Relaxed surfaces of CeC3Nb2 (P-3m1)

Miller indices refer to the conventional cell with roughly a = 3.3 Å, c = 8.3 Å. A slab's termination, or an adsorbate's site, needn't be the most stable one. Unless it was free, the lattice is the bulk crystal's, which may come from another functional.

A (01-12) slab (15 C, 5 Ce and 10 Nb atoms), relaxed in r2SCAN:
30
Lattice="3.2656 0 0 0 10.0707 0 0 0 25.2547" pbc="T T F"
Ce 0 9.978 7.748
C 1.633 1.892 7.884
C 1.633 5.042 7.985
C 1.633 8.142 8.046
Nb 0 3.473 8.081
Nb 0 6.574 8.232
C 0 3.487 10.118
Ce 1.633 1.527 10.319
Nb 1.633 5.054 10.304
C 0 6.625 10.288
C 0 9.74 10.318
Nb 1.633 8.225 10.35
C 1.633 5.101 12.492
Nb 0 6.648 12.523
Ce 0 3.177 12.627
C 1.633 8.212 12.627
Nb 0 9.776 12.732
C 1.633 1.252 12.762
Ce 1.633 4.827 14.935
C 0 6.684 14.936
Nb 1.633 8.199 14.905
Nb 1.633 1.3 14.95
C 0 9.799 14.967
C 0 2.866 15.136
Nb 0 9.851 17.023
Nb 0 2.881 17.174
C 1.633 8.282 17.209
C 1.633 1.311 17.27
C 1.633 4.462 17.371
Ce 0 6.446 17.507

A (01-11) slab (30 C, 10 Ce and 20 Nb atoms), relaxed in r2SCAN:
60
Lattice="6.5312 0 0 -1.6328 8.7991 0 0 0 28.9702" pbc="T T F"
Ce -0.002 0.665 7.371
C 1.493 2.052 8.131
C 5.023 2.044 8.16
Nb 3.274 3.403 8.822
Nb -0.002 3.453 8.88
C 1.647 4.908 9.205
C 4.881 4.894 9.178
Nb 0.005 6.296 9.83
Nb 3.254 6.274 9.823
C 4.905 7.862 9.805
C 1.631 7.751 10.126
Ce 1.683 0.802 10.28
Ce 4.848 0.797 10.284
C 0.002 2.756 10.812
C 3.265 2.777 10.761
Nb 1.641 4.218 11.42
Nb 4.893 4.234 11.419
C -0.008 5.75 11.822
C 3.271 5.747 11.82
Nb 1.633 7.257 12.346
Nb 4.894 7.266 12.374
C -0.006 8.72 12.732
C 3.271 8.719 12.73
Ce -0.001 1.776 13.115
Ce 3.267 1.774 13.103
C 1.632 3.668 13.542
C 4.898 3.665 13.539
Nb 0 5.158 13.992
Nb 3.261 5.16 13.99
C 1.634 6.667 14.497
C 4.898 6.677 14.473
Nb 0 8.186 14.978
Nb 3.27 8.184 14.98
C 0.001 0.876 15.429
C 3.266 0.88 15.431
Ce 1.634 2.768 15.856
Ce 4.897 2.77 15.867
C 0.006 4.624 16.238
C 3.26 4.625 16.24
Nb 1.638 6.078 16.596
Nb 4.898 6.087 16.624
C 0.008 7.594 17.149
C 3.261 7.597 17.151
Nb -0.008 0.326 17.55
Nb 3.271 0.311 17.551
C 1.631 1.789 18.158
C 4.899 1.768 18.209
Ce -0.05 3.743 18.69
Ce 3.316 3.748 18.686
C 4.9 5.593 18.845
Nb -0.005 7.048 19.14
Nb 3.278 7.07 19.147
C 1.626 5.482 19.166
C 4.885 8.436 19.766
C 1.65 8.45 19.792
Nb 1.635 1.092 20.091
Nb 4.89 1.142 20.148
C 0.14 2.493 20.839
C 3.141 2.5 20.81
Ce 1.635 3.88 21.599
